Relaxed structures: P42/mnm RuO2(110) on P63/mmc Ti3Al(10-10)

4 cells of RuO2(110) on 3 of Ti3Al(10-10), with [1-11] along [1-213]; the film is strained by +4.9% and −3.4% in the plane and +0.3% along its normal. The learned potential PET-MAD placed the film on the substrate, for up to three pairs of terminations. DFT then relaxed up to 6 Å on each side of the interface, with the rest of the substrate held and the rest of the film rigid, and the same atoms of each slab alone.

The interface (18 Al, 64 O, 32 Ru and 54 Ti atoms), relaxed in r2SCAN+rVV10:
168
Lattice="4.6238 5.7405 0 -9.2475 5.7405 0 0 0 40.32" pbc="T T F"
Al -1.158 2.874 7.211
Ti -5.781 5.745 7.172
Ti -1.157 5.745 7.172
Ti 3.467 5.745 7.172
Al -5.782 8.614 7.211
Al -1.158 8.614 7.211
Ti 1.154 1.465 8.026
Ti -3.463 4.28 8.026
Ti 1.161 4.28 8.026
Ti -3.47 7.205 8.026
Ti 1.154 7.205 8.026
Ti -3.463 10.021 8.026
Ti -1.159 1.438 9.662
Ti -5.779 4.302 9.663
Ti -1.155 4.302 9.663
Ti -5.782 7.178 9.662
Ti -1.159 7.179 9.662
Ti -5.779 10.043 9.663
Al -3.472 2.872 10.495
Al 1.152 2.872 10.495
Ti -8.091 5.743 10.52
Ti -3.468 5.743 10.52
Ti 1.156 5.743 10.52
Al -3.472 8.612 10.495
Ti -1.156 2.87 12.105
Al -5.78 5.74 12.14
Al -1.156 5.74 12.14
Al 3.468 5.74 12.14
Ti -5.78 8.611 12.105
Ti -1.156 8.611 12.105
Ti -3.468 4.335 12.951
Ti 1.156 4.335 12.951
Ti -8.092 7.146 12.951
Ti -3.468 7.146 12.951
Ti 1.156 7.146 12.951
Ti -3.468 10.076 12.951
Ti -1.156 1.405 14.643
Ti -5.78 4.335 14.643
Ti -1.156 4.335 14.643
Ti 3.468 4.335 14.643
Ti -5.78 7.146 14.643
Ti -1.156 7.146 14.643
Ti -3.468 2.87 15.488
Ti 1.156 2.87 15.488
Al -8.092 5.74 15.454
Al -3.468 5.74 15.454
Al 1.156 5.74 15.454
Ti -3.468 8.611 15.488
Ti -1.16 5.732 16.984
Ti -5.773 5.803 17.012
Ti 3.469 5.739 17.057
Al -5.76 8.629 17.091
Al -1.148 8.61 17.093
Al -1.206 2.891 17.192
Ti 1.144 1.435 17.941
Ti 1.139 4.267 17.857
Ti -3.556 4.295 17.996
Ti 1.15 7.108 17.988
Ti -3.422 7.214 17.977
Ti -3.466 10.062 17.989
Ti -1.145 4.792 19.398
Ti -5.777 7.151 19.405
Ti 3.378 4.333 19.485
Ti -1.026 7.517 19.635
Ti -1.135 1.471 19.841
O -3.162 4.6 19.88
Al 1.165 2.881 20.413
Al -3.381 8.741 20.365
O -1.176 3.279 20.602
Al -3.112 2.967 20.742
O 2.788 5.658 20.747
O -5.53 5.835 20.742
Ti -7.999 5.77 20.817
O -6.157 8.567 20.773
Ti 0.884 5.996 21.09
Ti -3.468 6.125 21.138
Ti -5.55 3.969 21.177
O -3.579 7.976 22.089
O 1.054 3.316 22.228
O -4.62 10.905 22.32
O -2.338 5.209 22.431
Ru -1.572 7.067 22.409
Ru 2.899 4.252 22.457
Ru -5.463 7.157 22.452
Ru 0.221 1.505 22.643
Ru -0.794 3.918 22.571
O -7.203 6.245 22.576
Ru -2.913 9.929 22.625
O 0.031 5.921 22.69
Ru -2.275 1.667 22.851
O -1.14 8.965 22.878
Ru -3.898 4.111 23.021
O -4.726 5.758 23.689
O 2.464 5.638 23.752
O -5.835 8.578 23.762
O -3.579 2.453 23.908
O -0.666 4.17 24.51
O -1.827 7.064 24.494
O 0.468 1.337 24.592
O -3.033 9.935 24.591
O -5.302 3.701 25.742
O 1.648 3.701 25.726
O -2.99 4.721 25.7
Ru -1.243 5.636 25.719
Ru 2.233 5.63 25.744
Ru -4.725 5.668 25.747
O -6.449 6.577 25.729
O -4.142 7.598 25.749
Ru -5.87 8.523 25.743
Ru -2.4 8.499 25.742
O -1.824 1.844 25.775
Ru -3.575 2.75 25.814
Ru -0.096 2.776 25.759
Ru -8.182 5.638 25.773
O 0.491 6.516 25.777
O -5.29 10.455 25.792
O 0.489 1.33 26.985
O -0.667 4.2 26.985
O -1.823 7.07 26.985
O -2.978 9.94 26.985
O -3.559 2.764 27.681
O -4.715 5.635 27.681
O 2.22 5.635 27.681
O -5.871 8.505 27.681
Ru 0.486 1.33 28.936
O -1.234 2.259 28.919
O 1.051 3.271 28.92
Ru -4.136 4.199 28.904
Ru -0.67 4.2 28.936
Ru 2.799 4.199 28.904
O -2.39 5.129 28.919
O -7.04 6.142 28.92
O -0.105 6.142 28.92
Ru -5.293 7.069 28.904
Ru -1.826 7.071 28.936
Ru 1.643 7.069 28.904
O -3.546 8 28.919
O -1.261 9.012 28.92
Ru -2.982 9.941 28.936
O -4.702 10.87 28.919
O -3.557 2.765 30.128
O -4.713 5.636 30.128
O 2.223 5.635 30.128
O -5.868 8.506 30.128
O 0.482 1.326 30.875
O -0.674 4.196 30.875
O -1.83 7.066 30.875
O -2.986 9.937 30.875
Ru -3.562 2.761 31.989
Ru -4.718 5.631 31.989
Ru 2.217 5.631 31.989
Ru -5.874 8.502 31.989
O -5.261 3.701 32.145
O 1.675 3.701 32.145
O -6.417 6.571 32.145
O 0.519 6.571 32.145
O -1.862 1.823 32.156
Ru -0.096 2.765 32.177
O -3.018 4.694 32.156
Ru -8.188 5.635 32.177
Ru -1.252 5.635 32.177
O -4.174 7.564 32.156
Ru -2.408 8.505 32.177
O -5.33 10.434 32.156
O 0.489 1.334 33.265
O -0.667 4.204 33.265
O -1.823 7.074 33.265
O -2.979 9.944 33.265

The strained slab of P42/mnm RuO2(110) alone (64 O and 32 Ru atoms), relaxed in r2SCAN+rVV10:
96
Lattice="4.6238 5.7405 0 -9.2475 5.7405 0 0 0 25.6" pbc="T T F"
O -3.432 2.752 6.873
O -4.588 5.622 6.872
O 2.348 5.622 6.872
O -5.744 8.492 6.873
O -1.094 2.249 8.018
O 1.159 3.249 8.016
Ru -4.015 4.184 7.957
Ru 2.921 4.184 7.957
O -2.25 5.119 8.018
O -6.933 6.119 8.016
O 0.003 6.119 8.016
Ru -5.171 7.054 7.957
Ru 1.765 7.054 7.957
O -3.406 7.989 8.018
O -1.153 8.989 8.016
O -4.561 10.86 8.018
Ru 0.61 1.313 8.168
Ru -0.546 4.184 8.168
Ru -1.702 7.054 8.168
Ru -2.858 9.924 8.168
O -3.435 2.751 9.277
O -4.591 5.621 9.277
O 2.345 5.621 9.277
O -5.747 8.491 9.277
O 0.612 1.315 10.018
O -0.544 4.185 10.018
O -1.7 7.055 10.018
O -2.856 9.925 10.018
O -1.708 1.824 11.21
Ru 0.034 2.75 11.238
Ru -3.434 2.75 11.193
O -5.16 3.677 11.209
O 1.776 3.677 11.209
O -2.864 4.694 11.21
Ru -8.057 5.62 11.238
Ru -4.59 5.621 11.193
Ru -1.122 5.62 11.238
Ru 2.346 5.621 11.193
O -6.316 6.547 11.209
O 0.62 6.547 11.209
O -4.02 7.564 11.21
Ru -5.746 8.491 11.193
Ru -2.278 8.49 11.238
O -5.176 10.434 11.21
O 0.613 1.315 12.453
O -0.543 4.185 12.453
O -1.699 7.055 12.453
O -2.855 9.926 12.453
O -3.436 2.75 13.149
O -4.592 5.62 13.149
O 2.344 5.62 13.149
O -5.748 8.49 13.149
Ru 0.609 1.315 14.404
O -1.111 2.244 14.387
O 1.175 3.257 14.388
Ru -4.013 4.184 14.372
Ru -0.547 4.186 14.404
Ru 2.922 4.184 14.372
O -2.267 5.114 14.387
O -6.917 6.127 14.388
O 0.019 6.127 14.388
Ru -5.169 7.055 14.372
Ru -1.703 7.056 14.404
Ru 1.766 7.055 14.372
O -3.423 7.985 14.387
O -1.137 8.997 14.388
Ru -2.859 9.926 14.404
O -4.579 10.855 14.387
O -3.433 2.75 15.596
O -4.589 5.621 15.596
O 2.346 5.621 15.596
O -5.745 8.491 15.596
O 0.605 1.311 16.343
O -0.551 4.181 16.343
O -1.707 7.052 16.343
O -2.863 9.922 16.343
Ru -3.439 2.746 17.457
Ru -4.595 5.617 17.457
Ru 2.341 5.617 17.457
Ru -5.751 8.487 17.457
O -1.739 1.808 17.624
Ru 0.027 2.75 17.645
O -5.138 3.686 17.613
O 1.798 3.686 17.613
O -2.895 4.679 17.624
Ru -8.064 5.62 17.645
Ru -1.129 5.62 17.645
O -6.294 6.556 17.613
O 0.642 6.556 17.613
O -4.051 7.549 17.624
Ru -2.285 8.491 17.645
O -5.207 10.419 17.624
O 0.612 1.319 18.733
O -0.544 4.189 18.733
O -1.7 7.059 18.733
O -2.856 9.93 18.733

The interface (18 Al, 64 O, 32 Ru and 54 Ti atoms), relaxed in r2SCAN+rVV10:
168
Lattice="4.6238 5.7405 0 -9.2475 5.7405 0 0 0 40.32" pbc="T T F"
Ti -1.16 1.369 7.279
Ti -5.783 4.375 7.276
Ti -1.16 4.375 7.276
Ti 3.464 4.375 7.276
Ti -5.784 7.109 7.279
Ti -1.16 7.109 7.279
Al -3.471 2.872 7.936
Al 1.153 2.872 7.936
Al -3.471 8.613 7.936
Ti -8.093 5.742 8.061
Ti -3.469 5.742 8.061
Ti 1.155 5.742 8.061
Ti -1.157 2.871 9.578
Ti -5.781 8.611 9.578
Ti -1.157 8.611 9.578
Al -5.783 5.742 9.67
Al -1.159 5.742 9.67
Al 3.465 5.742 9.67
Ti -3.47 4.33 10.435
Ti 1.153 4.33 10.435
Ti -8.093 7.154 10.435
Ti -3.469 7.154 10.435
Ti 1.155 7.154 10.435
Ti -3.47 10.07 10.435
Ti -1.156 1.405 12.133
Ti -5.78 4.335 12.133
Ti -1.156 4.335 12.133
Ti 3.468 4.335 12.133
Ti -5.78 7.146 12.133
Ti -1.156 7.146 12.133
Al -8.092 5.74 12.944
Al -3.468 5.74 12.944
Al 1.156 5.74 12.944
Ti -3.468 2.87 12.978
Ti 1.156 2.87 12.978
Ti -3.468 8.611 12.978
Al -1.156 2.87 14.601
Ti -5.78 5.74 14.566
Ti -1.156 5.74 14.566
Ti 3.468 5.74 14.566
Al -5.78 8.611 14.601
Al -1.156 8.611 14.601
Ti 1.156 1.465 15.412
Ti -3.468 4.276 15.412
Ti 1.156 4.276 15.412
Ti -3.468 7.205 15.412
Ti 1.156 7.205 15.412
Ti -3.468 10.016 15.412
Ti -1.178 4.391 17.035
Ti -5.794 7.196 17.032
Ti -5.753 9.983 17.029
Ti -1.185 1.526 17.066
Ti -1.099 7.209 17.062
Ti -5.785 4.294 17.291
Ti 1.271 5.65 17.934
Ti -8.167 5.827 17.86
Al -3.471 8.554 17.864
Al -3.41 2.883 17.98
Al 1.102 2.864 17.977
Ti -3.511 5.781 18.255
Al 3.483 5.689 19.348
Al -5.984 5.976 19.43
Al -1.166 6.053 19.543
Ti -5.824 8.687 19.503
Ti -1.122 2.762 19.715
Ti -3.215 9.978 20.12
Ti -5.105 3.517 20.155
O -2.942 5.897 20.155
O -0.883 4.556 20.46
Ti 1.42 7.111 20.532
O -0.559 7.366 20.577
Ti -8.181 6.875 20.768
O -0.975 0.983 20.872
Ti 1.09 4.123 20.862
O -4.686 9.177 20.978
Ti -4.052 7.249 21.196
O -2.118 9.253 21.49
O -4.276 4.097 21.81
Ti -2.427 4.49 21.802
Ru -5.945 5.346 21.912
O 2.592 4.431 22.268
Ru -1.246 2.459 22.353
O -5.389 7.195 22.44
O 1.662 7.29 22.424
O -7.636 6.209 22.461
Ru -7.077 8.237 22.493
Ru -4.797 10.861 22.461
O 0.414 3.556 22.607
Ru -0.377 7.717 22.675
Ru 0.825 5.6 22.867
Ru -2.839 7.983 22.981
O -1.961 3.841 23.606
Ru -1.618 5.953 23.59
O -0.582 0.807 23.73
O -4.035 9.505 23.682
O -3.541 6.368 23.889
O -5.854 5.138 24.456
O -6.978 8.048 24.493
O 0.025 8.086 24.503
O 1.207 5.149 24.658
O -1.187 5.655 25.641
Ru -0.61 0.833 25.663
O -2.315 1.777 25.733
O -0.058 2.783 25.678
Ru -5.257 3.76 25.693
O 3.445 4.63 25.726
O -8.135 5.66 25.714
Ru -6.396 6.568 25.669
Ru -2.998 6.563 25.746
O -2.364 8.533 25.672
Ru -4.09 9.476 25.721
Ru -1.797 3.676 25.764
Ru 1.71 3.69 25.752
O -3.522 4.61 25.792
Ru 0.603 6.639 25.765
O -4.7 7.536 25.796
O -5.824 5.153 26.956
O 1.112 5.153 26.956
O -6.98 8.023 26.956
O -0.044 8.023 26.956
O -0.625 0.847 27.652
O -1.781 3.717 27.652
O -2.937 6.588 27.652
O -4.092 9.458 27.652
Ru -1.202 2.282 28.875
O 0.544 3.212 28.89
O -4.106 4.224 28.891
O 2.83 4.224 28.891
Ru -5.827 5.153 28.907
Ru -2.358 5.152 28.875
Ru 1.109 5.153 28.907
O -7.547 6.082 28.89
O -0.612 6.082 28.89
O -5.261 7.094 28.891
O 1.674 7.094 28.891
Ru -6.983 8.024 28.907
Ru -3.514 8.022 28.875
Ru -0.047 8.024 28.907
O -1.768 8.952 28.89
Ru -4.67 10.893 28.875
O -0.622 0.848 30.099
O -1.778 3.718 30.099
O -2.934 6.588 30.099
O -4.09 9.459 30.099
O -5.831 5.149 30.846
O 1.105 5.149 30.846
O -6.987 8.019 30.846
O -0.052 8.019 30.846
Ru -0.628 0.844 31.96
Ru -1.784 3.714 31.96
Ru -2.94 6.584 31.96
Ru -4.096 9.454 31.96
O -2.326 1.784 32.116
O -0.084 2.776 32.127
Ru -5.253 3.718 32.148
Ru 1.683 3.718 32.148
O -3.482 4.654 32.116
O 3.453 4.654 32.116
O -8.175 5.646 32.127
O -1.24 5.646 32.127
Ru -6.409 6.588 32.148
Ru 0.527 6.588 32.148
O -4.638 7.524 32.116
O -2.396 8.517 32.127
O -5.824 5.157 33.236
O 1.112 5.157 33.236
O -6.98 8.027 33.236
O -0.044 8.027 33.236
